Relaxed point defects in Bi2Mo3O12 (P21/c)

Each is one defect in a periodic cell, named by the atoms that it adds and removes. Nearby atoms may have rearranged, and its site needn't be the most stable one. Unless it was free, the lattice is the bulk crystal's, which may come from another functional.

Au in place of one Bi atom (AuBi15Mo24O96), loosely relaxed in r2SCAN:
136
Lattice="4.9268 0 -10.8833 7.7082 -11.4661 -0.0292 -7.7082 -11.4661 0.0292" pbc="T T T"
O 2.519 -17.85 -10.641
O 2.504 -6.483 -10.557
O 2.848 -9.134 -10.19
O 5.449 -20.422 -10.094
O 1.64 -14.821 -10.087
O 9.356 -14.822 -10.128
O -1.834 -12.12 -10.133
O 5.545 -12.053 -10.061
O 10.333 -9 -10.142
Mo 4.055 -21.501 -10.014
Bi 3.797 -15.714 -10.041
Mo 4.23 -10.169 -10.002
O 5.553 -9.057 -10.032
Bi 3.824 -4.217 -9.986
O 2.086 -11.776 -9.858
O 9.642 -11.714 -9.911
Mo 7.628 -15.492 -9.752
Mo -0.058 -15.495 -9.658
O 5.362 -17.774 -9.334
O 5.861 -14.97 -9.32
O 5.876 -3.475 -9.28
O 5.329 -6.428 -9.146
Mo 9.565 -12.981 -8.796
O 3.584 -2.321 -8.829
O 3.575 -13.842 -8.74
O 7.79 -13.633 -8.741
Mo 1.905 -12.99 -8.687
O 0.138 -13.621 -8.607
O 4.195 -22.419 -8.525
O 7.992 -16.642 -8.529
O 0.3 -16.611 -8.428
Bi 1.733 -18.886 -8.267
O 4.204 -10.832 -8.278
Bi 1.667 -7.214 -8.178
O 3.17 -16.531 -8.087
Bi 5.66 -13.008 -8.11
Bi -2.096 -12.902 -8.128
O 3.147 -5.052 -7.999
O 3.835 -19.569 -7.853
O -0.653 -10.905 -7.851
Mo 5.376 -18.673 -7.807
O 7.007 -10.92 -7.841
O -0.586 -7.916 -7.675
O 3.744 -8.074 -7.585
O 7.197 -7.819 -7.597
Mo 5.431 -7.215 -7.585
O 9.608 -12.276 -7.22
O 2.024 -12.187 -7.136
O 9.123 -9.287 -7.144
O 1.439 -9.212 -7.042
Mo 7.446 -9.764 -6.651
O 5.136 -17.51 -6.572
Mo -0.29 -9.768 -6.628
O 5.204 -5.965 -6.451
Mo 3.285 -15.933 -6.354
O 2.009 -17.867 -6.276
Bi 3.605 -9.944 -6.308
Mo 3.239 -4.354 -6.282
O 1.915 -14.872 -6.214
O 4.62 -14.829 -6.209
O -2.045 -9.091 -6.167
O 5.678 -9.052 -6.232
O 1.722 -6.27 -6.226
O 1.834 -3.34 -6.177
O 4.54 -3.192 -6.185
O 4.822 -12.127 -5.682
O -2.85 -11.843 -5.495
O 0.019 -10.789 -5.227
O 7.704 -10.771 -5.2
Au -3.473 -9.976 -5.083
O 0.688 -19.593 -4.683
O -0.868 -13.811 -4.713
O 6.902 -13.814 -4.741
Bi 1.314 -1.46 -4.654
Mo 2.064 -18.587 -4.572
O 3.267 -16.691 -4.607
Bi 1.354 -13.017 -4.621
O 0.327 -8.097 -4.635
O 3.043 -8.127 -4.6
O 3.221 -5.141 -4.612
O 3.508 -19.662 -4.538
Mo 1.695 -7.038 -4.541
O -0.587 -16.882 -4.37
O -0.381 -5.417 -4.414
Mo 5.188 -13.176 -4.318
Mo -2.516 -13.161 -4.204
O 3.424 -13.72 -3.867
O -4.276 -13.686 -3.818
O 2.875 -10.78 -3.735
O -4.727 -10.707 -3.704
O 1.105 -14.881 -3.344
O 1.105 -3.323 -3.298
Mo -0.575 -15.715 -3.165
O 5.416 -15.046 -3.208
Mo -0.541 -4.223 -3.221
O -2.292 -14.98 -3.055
O 5.566 -12.042 -3.08
O 1.854 -17.856 -2.904
O -2.145 -12.106 -2.935
Bi 6.943 -10.052 -2.763
Bi -0.668 -9.912 -2.793
O 1.76 -6.298 -2.836
Bi 3.213 -15.694 -2.663
O 0.712 -12.095 -2.658
O 8.452 -12.019 -2.618
Bi 3.17 -4.188 -2.616
O 4.619 -6.301 -2.384
O -3.096 -6.321 -2.276
Mo 2.991 -9.944 -2.21
O 4.76 -9.349 -2.233
O 1.335 -9.038 -2.197
O 1.342 -20.611 -2.091
O -2.899 -9.388 -2.116
Mo -4.687 -9.92 -2.011
O -0.361 -16.604 -1.666
O -0.406 -5.069 -1.7
O -0.978 -19.463 -1.572
O -0.955 -7.959 -1.607
Mo 4.971 -7.444 -1.158
Mo -2.697 -7.492 -1.091
O 2.739 -11.131 -1.023
O -5.499 -13.932 -0.878
O -0.576 -13.895 -0.93
Mo 0.736 -12.763 -0.924
O -4.834 -11.212 -0.949
O -0.596 -10.897 -0.861
Mo 0.838 -1.391 -0.919
Bi 1.041 -18.685 -0.846
O 2.117 -13.804 -0.794
O 6.924 -10.928 -0.773
O -4.459 -8.205 -0.764
O 3.231 -8.089 -0.798
Bi 1.145 -7.162 -0.841
O -0.538 -2.449 -0.843
O 2.402 -16.504 -0.29
O 2.385 -5.084 -0.206

Au in place of one Bi atom (AuBi15Mo24O96, charge +2), loosely relaxed in r2SCAN:
136
Lattice="4.9268 0 -10.8833 7.7082 -11.4661 -0.0292 -7.7082 -11.4661 0.0292" pbc="T T T"
O 2.462 -17.868 -10.643
O 2.58 -6.464 -10.49
O 9.428 -14.851 -10.188
O 5.55 -9.048 -10.184
Bi 3.864 -15.655 -10.1
O 1.675 -14.728 -10.147
O 5.582 -12.029 -10.098
Mo 4.214 -10.163 -10.062
O 2.841 -9.101 -10.138
O 10.407 -9.094 -10.086
Bi 3.887 -4.196 -10.075
O 5.381 -20.446 -9.894
Mo 7.695 -15.477 -9.852
O 10.023 -11.845 -9.879
O 2.197 -11.747 -9.896
Mo 4.08 -21.585 -9.837
Mo -0.025 -15.399 -9.771
O -2.325 -11.974 -9.844
O 5.474 -17.732 -9.563
O 5.925 -14.942 -9.368
O 5.401 -6.455 -9.269
O 5.923 -3.466 -9.248
O 3.631 -13.845 -8.751
O 7.878 -13.624 -8.784
Mo 1.977 -12.954 -8.723
Mo 9.665 -13.039 -8.711
O 8.035 -16.669 -8.648
O 0.368 -16.59 -8.587
O 0.187 -13.547 -8.637
O 3.564 -2.552 -8.51
Bi 1.743 -18.55 -8.282
O 4.3 -10.787 -8.316
Bi 1.946 -7.044 -8.257
O 4.048 -22.191 -8.053
Bi 5.743 -12.999 -8.146
O 3.22 -16.549 -8.05
Bi -1.961 -13.001 -7.977
Mo 5.444 -18.423 -7.911
O 7.181 -10.865 -7.903
O 3.205 -5.193 -7.919
O -0.694 -10.892 -7.784
O 7.324 -7.887 -7.768
O 3.886 -19.199 -7.701
Mo 5.578 -7.211 -7.7
O 3.835 -7.992 -7.548
O -0.994 -8.172 -7.311
O 9.622 -12.242 -7.191
O 2.125 -12.146 -7.181
O 1.488 -9.329 -7.139
O 9.331 -9.157 -7.073
O 5.469 -17.148 -6.782
Mo 7.517 -9.75 -6.661
Mo -0.129 -9.797 -6.593
O 5.555 -5.92 -6.617
Mo 3.465 -15.751 -6.373
Au 3.39 -21.312 -6.334
O 4.753 -14.575 -6.306
Bi 3.702 -9.986 -6.347
O 5.777 -9.074 -6.33
Mo 3.398 -4.196 -6.342
O 2.02 -14.799 -6.223
O 1.946 -3.293 -6.197
O 1.75 -17.854 -6.148
O 1.451 -6.366 -6.143
O 4.746 -3.038 -6.114
O -2.713 -11.951 -5.632
O 4.95 -11.984 -5.649
O -2.623 -10.536 -5.482
O 7.829 -10.8 -5.287
O 0.115 -10.876 -5.22
O 3.579 -16.592 -4.778
O 0.005 -8.32 -4.766
O 3.442 -5.114 -4.828
O 3.013 -20.064 -4.748
O 0.196 -19.668 -4.739
O 6.934 -13.795 -4.671
O 2.809 -8.252 -4.702
Mo 1.694 -18.818 -4.646
O -0.768 -13.904 -4.584
Bi 1.405 -12.992 -4.599
Mo 1.412 -7.235 -4.601
Bi 1.345 -1.442 -4.478
O -0.546 -16.891 -4.351
Mo 5.238 -13.104 -4.309
O -0.563 -5.489 -4.308
Mo -2.485 -13.304 -4.182
O 3.492 -13.71 -3.919
O -4.232 -13.78 -3.822
O 2.885 -10.823 -3.73
O 1.192 -14.915 -3.362
O -4.857 -11.04 -3.444
O 1.136 -3.413 -3.302
Mo -0.501 -15.703 -3.174
Mo -0.553 -4.239 -3.167
O 1.833 -17.891 -3.102
O 5.463 -14.976 -3.092
O -2.185 -12.063 -3.068
O -2.258 -15.011 -3.023
O 5.551 -12.018 -3.022
O 1.679 -6.31 -3.016
Bi 3.29 -15.73 -2.78
Bi -0.865 -9.922 -2.819
Bi 6.896 -9.961 -2.737
Bi 3.157 -4.384 -2.734
O 0.727 -12.129 -2.644
O 8.292 -12.127 -2.552
O 4.588 -6.327 -2.427
O 1.361 -20.483 -2.308
O 1.293 -9.001 -2.321
Mo 2.934 -9.931 -2.236
O 4.72 -9.336 -2.234
O -3.127 -6.326 -2.223
Mo -4.799 -10.016 -2.06
O -3.026 -9.369 -2.078
O -0.281 -16.599 -1.652
O -1.023 -8.005 -1.596
O -0.4 -5.04 -1.605
O -1.014 -19.458 -1.542
Mo 4.917 -7.457 -1.171
O 2.661 -11.074 -1.011
Mo -2.79 -7.499 -1.021
Bi 1.055 -18.579 -0.928
O -0.52 -13.934 -0.903
Mo 0.793 -12.777 -0.927
O -0.687 -10.92 -0.882
Bi 1.025 -7.238 -0.894
O 2.188 -13.793 -0.79
O 7.069 -10.822 -0.767
O 3.196 -8.09 -0.81
Mo 0.641 -1.204 -0.75
O -5.196 -11.028 -0.742
O -0.648 -2.391 -0.67
O -5.671 -13.676 -0.564
O -4.487 -8.064 -0.593
O 2.433 -16.468 -0.397
O 2.398 -4.918 -0.345

Au in place of one Bi atom (AuBi15Mo24O96, charge +4), loosely relaxed in r2SCAN:
136
Lattice="4.9268 0 -10.8833 7.7082 -11.4661 -0.0292 -7.7082 -11.4661 0.0292" pbc="T T T"
O 2.456 -17.888 -10.566
O 2.593 -6.484 -10.573
O 5.454 -12.114 -10.167
O 2.84 -9.165 -10.177
O 5.536 -9.097 -10.164
O 9.372 -14.779 -10.077
O -1.74 -12.085 -10.101
Mo 4.214 -10.203 -10.069
O 10.332 -9.038 -10.055
Bi 3.893 -4.146 -10.084
Mo 4.093 -21.465 -10.028
O 5.492 -20.361 -10.029
O 1.673 -14.879 -10.048
Bi 3.803 -15.794 -9.906
O 9.562 -11.853 -9.929
O 2.155 -11.853 -9.825
Mo -0.021 -15.552 -9.681
Mo 7.673 -15.511 -9.694
O 5.926 -14.912 -9.351
O 5.925 -3.495 -9.285
O 5.419 -17.647 -9.228
O 5.484 -6.497 -9.216
O 3.597 -2.34 -8.771
Mo 9.598 -13.005 -8.723
O 4.196 -22.468 -8.593
O 3.598 -13.903 -8.644
O 0.189 -13.63 -8.576
Mo 1.941 -13.015 -8.613
O 0.323 -16.713 -8.471
O 7.889 -13.662 -8.529
O 0.326 -5.234 -8.47
O 4.299 -10.854 -8.315
Bi 1.979 -7.05 -8.329
Bi 1.787 -18.784 -8.228
Bi -2.001 -12.959 -8.113
Bi 5.648 -12.974 -8.14
O 3.232 -5.187 -8.052
O 3.142 -16.66 -7.998
O 7.172 -10.955 -7.816
O 3.914 -19.539 -7.744
Mo 5.313 -18.473 -7.663
O 7.37 -8.01 -7.706
Mo 5.605 -7.304 -7.677
O 3.857 -8.069 -7.622
O -0.778 -10.802 -7.538
O -0.918 -8.029 -7.205
O 2.063 -12.109 -7.098
O 9.752 -12.079 -7.142
O 1.503 -9.302 -7.137
O 1.657 -20.759 -6.824
Mo 7.495 -9.814 -6.59
Mo -0.101 -9.631 -6.494
O 5.536 -6.083 -6.516
O 1.852 -14.767 -6.367
Bi 3.69 -10.003 -6.355
Au 3.161 -22.049 -6.325
O 5.013 -17.417 -6.348
Mo 3.196 -15.866 -6.263
O 5.76 -9.121 -6.295
O 1.781 -6.247 -6.256
Mo 3.245 -4.384 -6.324
O 1.912 -3.289 -6.31
O 4.618 -3.326 -6.262
O 1.865 -17.9 -6.15
O 4.549 -14.797 -6.131
O -3.176 -12.018 -5.823
O 4.891 -12.101 -5.733
O -3.341 -9.138 -5.465
O 7.728 -10.81 -5.161
O -2.159 -9.552 -5.147
O -0.918 -13.498 -5.048
O 0.175 -10.636 -5.014
O 0.333 -8.069 -4.783
O 0.148 -19.523 -4.722
Bi 1.312 -12.829 -4.724
O 6.91 -13.831 -4.649
O 3.054 -8.132 -4.632
Mo 1.73 -7.026 -4.596
O 3.261 -5.131 -4.649
Mo 1 -18.043 -4.547
O 2.918 -16.437 -4.524
Mo -2.572 -13.043 -4.451
O -0.445 -5.399 -4.451
Bi 1.335 -1.468 -4.517
O -0.308 -16.767 -4.281
Mo 5.183 -13.133 -4.319
O -4.234 -13.722 -3.862
O 3.41 -13.612 -3.86
O 2.886 -10.763 -3.77
O -4.915 -10.712 -3.615
O 1.03 -14.702 -3.287
Mo -0.564 -4.199 -3.274
O 1.145 -3.372 -3.307
O 5.373 -15 -3.211
O -2.147 -14.886 -3.168
O -2.193 -11.883 -3.247
O 5.553 -11.996 -3.096
O 1.777 -18.169 -2.981
Mo -0.516 -15.514 -2.855
Bi -0.82 -9.893 -2.861
O 1.757 -6.254 -2.898
O 0.657 -12.014 -2.733
Bi 6.936 -10.008 -2.716
Bi 3.303 -15.504 -2.613
O 8.421 -12.082 -2.561
Bi 3.15 -4.197 -2.638
O 4.678 -6.288 -2.355
O 4.536 -17.704 -2.302
O 1.27 -9.011 -2.317
Mo 2.936 -9.914 -2.246
O -2.959 -9.288 -2.213
O 4.725 -9.341 -2.177
Mo -4.719 -9.994 -2.059
O 1.284 -20.668 -1.966
O -1.001 -7.942 -1.698
O -0.453 -5.027 -1.741
O -1.001 -19.484 -1.473
O -0.388 -16.607 -1.535
O -0.502 -14.006 -1.21
O 2.592 -11.082 -1.059
Mo 4.939 -7.452 -1.134
Mo -2.754 -7.449 -1.143
Mo 0.743 -12.741 -1.039
O -4.778 -11.29 -0.972
O -0.698 -10.92 -0.95
O 2.164 -13.705 -0.928
O 3.161 -8.072 -0.86
Bi 1.092 -7.177 -0.918
Mo 0.922 -1.399 -0.858
O -5.453 -13.981 -0.845
Bi 1.097 -18.821 -0.732
O 6.92 -10.915 -0.74
O -4.433 -8.154 -0.694
O -0.49 -2.437 -0.734
O 2.473 -16.455 -0.257
O 2.393 -5.1 -0.237

Au in place of one Bi atom (AuBi15Mo24O96, charge -2), loosely relaxed in r2SCAN:
136
Lattice="4.9268 0 -10.8833 7.7082 -11.4661 -0.0292 -7.7082 -11.4661 0.0292" pbc="T T T"
O 2.549 -6.416 -10.688
O 2.515 -17.892 -10.575
O 10.504 -9.096 -10.197
O 1.667 -14.84 -10.077
O 2.798 -9.156 -10.111
Bi 3.792 -4.21 -10.068
Mo 4.169 -21.609 -9.99
O 5.5 -20.496 -9.99
O 9.436 -14.718 -10.049
O 5.444 -12.053 -10.01
O -2.097 -12.024 -9.981
Mo 4.182 -10.208 -9.975
O 5.509 -9.097 -10.036
Bi 3.813 -15.838 -9.919
Mo 7.654 -15.387 -9.855
O 9.864 -11.75 -9.903
O 2.203 -11.848 -9.846
Mo -0.064 -15.472 -9.73
O 5.274 -17.842 -9.275
O 5.903 -14.993 -9.313
O 5.888 -3.479 -9.275
O 5.319 -6.418 -9.194
O 8.003 -16.645 -8.738
O 7.836 -13.57 -8.731
Mo 9.638 -12.967 -8.739
O 3.61 -2.35 -8.696
O 3.569 -13.93 -8.589
O 0.161 -13.607 -8.629
Mo 1.941 -13.023 -8.644
O 0.283 -16.638 -8.517
O 4.174 -22.277 -8.275
Bi 1.728 -7.25 -8.29
Bi 1.678 -18.637 -8.153
O 4.203 -10.845 -8.238
O 3.135 -5.115 -8.083
Bi -2.019 -13.003 -8.023
Bi 5.666 -12.998 -8.05
O 3.155 -16.662 -7.905
O -0.643 -10.915 -7.825
O 7.021 -10.887 -7.847
O -0.494 -7.893 -7.816
Mo 5.472 -18.702 -7.741
O 7.176 -7.884 -7.695
Mo 5.433 -7.24 -7.658
O 3.772 -19.504 -7.575
O 3.779 -8.12 -7.618
O 9.678 -12.162 -7.188
O 2.02 -12.166 -7.119
O 1.48 -9.204 -7.076
O 9.147 -9.228 -7.057
O 5.481 -17.487 -6.577
Mo 7.4 -9.774 -6.598
Mo -0.274 -9.738 -6.634
O 5.232 -6.033 -6.476
Mo 3.16 -4.436 -6.363
Bi 3.539 -21.389 -6.295
Bi 3.57 -9.989 -6.274
O -1.985 -9.055 -6.255
O 1.754 -6.276 -6.314
O 1.815 -3.345 -6.303
O 1.451 -17.775 -6.182
Mo 3.307 -15.817 -6.219
O 5.682 -9.099 -6.198
O 4.523 -3.369 -6.238
O 1.874 -14.781 -6.109
O 4.694 -14.729 -6.133
O -3.119 -12.097 -5.73
O 4.97 -12.062 -5.741
O -0.936 -13.612 -5.203
O 7.743 -10.863 -5.246
O 0.071 -10.735 -5.227
O 3.34 -16.765 -4.789
O 2.963 -19.64 -4.688
O 0.332 -8.061 -4.713
O 0.219 -19.749 -4.641
Mo 1.556 -18.614 -4.562
O 6.941 -13.878 -4.607
Bi 1.309 -13.074 -4.63
O 3.045 -8.113 -4.644
Mo 1.704 -7.015 -4.586
O 3.126 -5.177 -4.635
Bi 1.325 -1.516 -4.566
Mo -2.515 -13.161 -4.451
O -0.356 -5.391 -4.436
Mo 5.138 -13.138 -4.32
O -0.462 -17.083 -4.234
O -4.248 -13.78 -3.86
O 3.431 -13.531 -3.948
O 2.92 -10.732 -3.755
O -4.821 -10.799 -3.658
O 0.81 -14.778 -3.289
Mo -0.563 -4.179 -3.262
O 1.161 -3.373 -3.253
O -2.138 -15.028 -3.209
O 5.362 -15.014 -3.203
O -2.059 -12.062 -3.212
O 5.558 -11.996 -3.093
Mo -0.543 -15.895 -3.014
O 1.656 -17.893 -2.91
O 1.753 -6.351 -2.854
Bi -0.697 -10.011 -2.795
Bi 6.98 -9.978 -2.828
Bi 3.226 -4.177 -2.695
O 0.701 -12.094 -2.587
O 8.432 -12.102 -2.609
O -2.971 -6.553 -2.484
O 4.709 -6.274 -2.361
O 4.82 -9.276 -2.282
Mo 3.058 -9.93 -2.215
O -2.898 -9.458 -2.178
O 1.37 -9.091 -2.165
O 1.352 -20.571 -2.149
Mo -4.697 -9.987 -2.118
Au 3.824 -15.645 -1.992
O -0.429 -5.015 -1.724
O -0.924 -19.455 -1.552
O -0.9 -8.083 -1.55
O -0.361 -16.672 -1.405
Mo -2.687 -7.544 -1.159
Mo 5.022 -7.448 -1.147
O 2.93 -11.121 -1.029
Bi 1.133 -18.656 -0.908
Mo 0.6 -12.794 -0.877
O -4.943 -11.192 -0.937
Bi 1.111 -7.24 -0.897
O -0.678 -13.962 -0.84
O -0.692 -10.953 -0.835
O 7.075 -10.908 -0.842
O -4.421 -8.176 -0.772
O 3.288 -8.093 -0.813
O -0.584 -2.389 -0.8
Mo 0.762 -1.29 -0.846
O -5.58 -13.826 -0.679
O 2.025 -13.727 -0.602
O 2.556 -16.338 -0.492
O 2.376 -5.021 -0.28

Au in place of one Bi atom (AuBi15Mo24O96, charge -1, atomic moments summing to 1 μB), loosely relaxed in r2SCAN:
136
Lattice="4.9268 0 -10.8833 7.7082 -11.4661 -0.0292 -7.7082 -11.4661 0.0292" pbc="T T T"
O 2.5 -17.834 -10.651
O 2.512 -6.454 -10.613
O 2.817 -9.125 -10.159
O 5.456 -20.42 -10.085
O 1.65 -14.838 -10.068
O 9.353 -14.807 -10.135
O -1.783 -12.115 -10.145
O 5.566 -12.038 -10.054
O 5.528 -9.061 -10.055
O 10.322 -8.98 -10.136
Mo 4.051 -21.476 -10
Bi 3.8 -15.725 -10.018
Mo 4.198 -10.165 -10.003
Bi 3.826 -4.194 -10.01
O 9.608 -11.702 -9.893
O 2.08 -11.79 -9.85
Mo 7.632 -15.486 -9.737
Mo -0.056 -15.509 -9.648
O 5.374 -17.768 -9.264
O 5.867 -14.964 -9.298
O 5.883 -3.473 -9.29
O 5.339 -6.428 -9.123
Mo 9.568 -12.967 -8.775
O 3.588 -2.304 -8.841
O 3.582 -13.846 -8.727
O 7.8 -13.63 -8.706
Mo 1.907 -12.997 -8.668
O 0.148 -13.622 -8.587
O 8.014 -16.63 -8.519
O -3.51 -10.971 -8.507
O 0.294 -16.619 -8.41
O 4.204 -10.839 -8.281
Bi 1.741 -18.883 -8.234
Bi 1.668 -7.25 -8.219
O 3.163 -16.54 -8.071
Bi 5.665 -12.995 -8.098
Bi -2.096 -12.884 -8.134
O 3.173 -5.03 -8.032
O 3.852 -19.599 -7.848
Mo 5.392 -18.69 -7.759
O -0.665 -10.893 -7.82
O 7.019 -10.907 -7.796
O -0.53 -7.883 -7.697
O 3.766 -8.105 -7.599
O 7.198 -7.832 -7.589
Mo 5.434 -7.228 -7.574
O 9.626 -12.255 -7.204
O 2.036 -12.174 -7.128
O 9.126 -9.272 -7.089
O 1.47 -9.208 -7.063
Mo 7.448 -9.753 -6.597
Mo -0.281 -9.737 -6.615
O 5.112 -17.546 -6.513
O 5.18 -5.996 -6.42
O 1.986 -17.869 -6.268
Mo 3.259 -15.939 -6.332
Bi 3.6 -9.958 -6.301
O 1.802 -6.283 -6.275
Mo 3.225 -4.383 -6.304
O 4.613 -14.858 -6.19
O 1.908 -14.847 -6.229
O 5.681 -9.06 -6.191
O -1.984 -9.04 -6.183
O 1.854 -3.329 -6.216
O 4.561 -3.264 -6.175
O 4.832 -12.144 -5.683
O -2.822 -12.007 -5.59
O 0.066 -10.755 -5.206
O 7.717 -10.785 -5.16
Au -3.506 -9.988 -5.17
O 0.527 -19.579 -4.661
O -0.8 -13.856 -4.698
O 6.926 -13.807 -4.724
O 0.353 -8.06 -4.688
O 3.189 -16.664 -4.583
Bi 1.369 -12.988 -4.603
O 3.058 -8.136 -4.594
Mo 1.731 -7.019 -4.556
O 3.152 -5.155 -4.604
Bi 1.355 -1.417 -4.628
Mo 1.906 -18.548 -4.533
O -0.391 -16.886 -4.455
O -0.305 -5.383 -4.468
O 3.282 -19.633 -4.42
Mo -2.499 -13.198 -4.265
Mo 5.204 -13.181 -4.307
O -4.267 -13.696 -3.817
O 3.44 -13.716 -3.849
O -4.787 -10.764 -3.711
O 2.875 -10.791 -3.739
O 1.131 -14.835 -3.294
Mo -0.513 -4.207 -3.261
O 1.124 -3.299 -3.28
Mo -0.537 -15.714 -3.249
O -2.296 -15.068 -3.182
O 5.427 -15.056 -3.24
O 5.571 -12.045 -3.072
O -2.113 -12.107 -3.009
O 1.787 -17.816 -2.845
Bi -0.712 -9.962 -2.795
Bi 6.951 -10.027 -2.766
O 1.759 -6.327 -2.833
Bi 3.219 -15.682 -2.65
O 0.697 -12.08 -2.637
O 8.448 -12.013 -2.6
Bi 3.207 -4.186 -2.633
O 4.606 -6.325 -2.398
O -3.095 -6.306 -2.334
Mo 2.982 -9.947 -2.213
O -2.919 -9.38 -2.15
O 4.747 -9.349 -2.236
O 1.315 -9.063 -2.199
O 1.321 -20.601 -2.097
Mo -4.698 -9.935 -2.093
O -0.403 -16.57 -1.731
O -0.402 -5.062 -1.744
O -0.989 -19.461 -1.558
O -0.976 -7.974 -1.618
Mo 4.958 -7.448 -1.155
Mo -2.718 -7.47 -1.134
O -4.823 -11.197 -0.985
O 2.751 -11.134 -1.022
O -5.461 -13.943 -0.878
O -0.602 -13.878 -0.883
Mo 0.722 -12.764 -0.906
Bi 1.117 -7.191 -0.866
Mo 0.881 -1.396 -0.916
Bi 1.067 -18.687 -0.844
O 2.1 -13.807 -0.773
O -0.656 -10.913 -0.846
O -4.467 -8.166 -0.788
O 3.213 -8.098 -0.805
O -0.509 -2.441 -0.824
O 6.91 -10.898 -0.75
O 2.391 -16.503 -0.267
O 2.386 -5.098 -0.185

Au in place of one Bi atom (AuBi15Mo24O96, charge +1, atomic moments summing to 1 μB), loosely relaxed in r2SCAN:
136
Lattice="4.9268 0 -10.8833 7.7082 -11.4661 -0.0292 -7.7082 -11.4661 0.0292" pbc="T T T"
O 2.483 -17.873 -10.62
O 2.572 -6.467 -10.496
O 9.425 -14.83 -10.185
O 5.539 -9.046 -10.18
Bi 3.871 -15.681 -10.069
O 1.682 -14.75 -10.141
O 5.58 -12.02 -10.083
Mo 4.204 -10.164 -10.06
O 2.83 -9.104 -10.147
O 10.444 -9.091 -10.129
Bi 3.888 -4.189 -10.093
O 5.444 -20.419 -9.997
Mo 4.14 -21.577 -9.905
O -2.216 -11.977 -9.94
O 2.195 -11.756 -9.903
O 10.014 -11.837 -9.924
Mo 7.694 -15.459 -9.829
Mo -0.022 -15.421 -9.773
O 5.474 -17.729 -9.499
O 5.927 -14.93 -9.346
O 5.366 -6.448 -9.267
O 5.922 -3.467 -9.29
O 7.882 -13.594 -8.774
O 3.628 -13.845 -8.743
O 0.18 -13.564 -8.654
Mo 1.972 -12.965 -8.73
Mo 9.675 -13.015 -8.739
O 0.353 -16.607 -8.585
O 8.043 -16.634 -8.612
O 3.579 -2.524 -8.563
O 4.281 -10.781 -8.311
Bi 1.917 -7.039 -8.251
O 4.166 -22.195 -8.192
Bi 1.707 -18.614 -8.236
Bi 5.736 -12.98 -8.133
O 3.222 -16.564 -8.037
Bi -1.972 -12.963 -8.03
Mo 5.405 -18.453 -7.863
O 7.143 -10.856 -7.873
O 3.197 -5.186 -7.927
O -0.651 -10.935 -7.763
O 7.263 -7.873 -7.765
O 3.851 -19.251 -7.694
Mo 5.538 -7.197 -7.689
O 3.796 -7.987 -7.549
O -1.035 -8.205 -7.289
O 2.106 -12.158 -7.189
O 9.671 -12.201 -7.221
O 1.448 -9.285 -7.117
O 9.245 -9.175 -7.026
O 5.419 -17.203 -6.704
Mo -0.145 -9.825 -6.558
Mo 7.5 -9.747 -6.623
O 5.515 -5.9 -6.607
Mo 3.424 -15.785 -6.352
Au 3.434 -21.338 -6.281
O 4.718 -14.618 -6.288
Bi 3.691 -9.974 -6.335
O 5.734 -9.046 -6.302
Mo 3.407 -4.202 -6.346
O 1.719 -17.819 -6.169
O 1.99 -14.809 -6.221
O 1.961 -3.28 -6.233
O 1.446 -6.361 -6.142
O 4.754 -3.047 -6.141
O 4.905 -12.005 -5.66
O -2.536 -11.953 -5.619
O -2.435 -10.526 -5.475
O 7.761 -10.833 -5.252
O 0.213 -10.884 -5.195
O 3.427 -5.104 -4.818
O 0.205 -19.665 -4.71
O 3.516 -16.613 -4.74
O 6.922 -13.794 -4.712
O -0.001 -8.318 -4.744
O 2.807 -8.246 -4.698
O 2.998 -19.879 -4.641
Mo 1.666 -18.728 -4.603
Bi 1.402 -13.02 -4.588
Mo 1.407 -7.231 -4.596
O -0.751 -13.942 -4.549
Bi 1.322 -1.425 -4.544
O -0.558 -16.907 -4.31
Mo 5.226 -13.119 -4.318
O -0.558 -5.5 -4.313
Mo -2.473 -13.296 -4.187
O -4.227 -13.756 -3.865
O 3.49 -13.729 -3.904
O 2.899 -10.824 -3.713
O -4.867 -10.975 -3.558
O 1.191 -14.926 -3.322
O 1.129 -3.409 -3.337
Mo -0.547 -4.247 -3.174
Mo -0.517 -15.705 -3.142
O 5.473 -14.988 -3.107
O 1.784 -17.825 -3.021
O -2.275 -15.012 -3.009
O -2.187 -12.073 -3.048
O 5.552 -12.025 -3.043
O 1.678 -6.311 -3.014
Bi -0.859 -9.931 -2.828
Bi 6.9 -9.946 -2.773
Bi 3.267 -15.751 -2.741
Bi 3.155 -4.357 -2.732
O 0.733 -12.135 -2.632
O 8.314 -12.128 -2.615
O 4.56 -6.32 -2.385
O 1.345 -20.487 -2.277
O 1.305 -9.001 -2.31
Mo 2.941 -9.935 -2.22
O 4.718 -9.331 -2.229
O -3.116 -6.321 -2.229
Mo -4.787 -9.996 -2.138
O -3.013 -9.358 -2.126
O -1.016 -19.441 -1.566
O -0.322 -16.577 -1.608
O -1.014 -8.01 -1.596
O -0.386 -5.044 -1.61
Mo 4.923 -7.459 -1.142
O 2.665 -11.079 -0.993
Mo -2.78 -7.499 -1.031
Bi 1.047 -18.627 -0.883
O -0.523 -13.924 -0.885
Mo 0.791 -12.775 -0.913
O -5.124 -11.064 -0.852
O -0.689 -10.922 -0.877
Bi 1.039 -7.242 -0.882
O 2.184 -13.795 -0.767
O 7.092 -10.852 -0.828
O 3.201 -8.099 -0.774
Mo 0.676 -1.229 -0.82
O -5.64 -13.716 -0.656
O -0.628 -2.401 -0.713
O -4.474 -8.077 -0.616
O 2.436 -16.465 -0.359
O 2.411 -4.946 -0.349
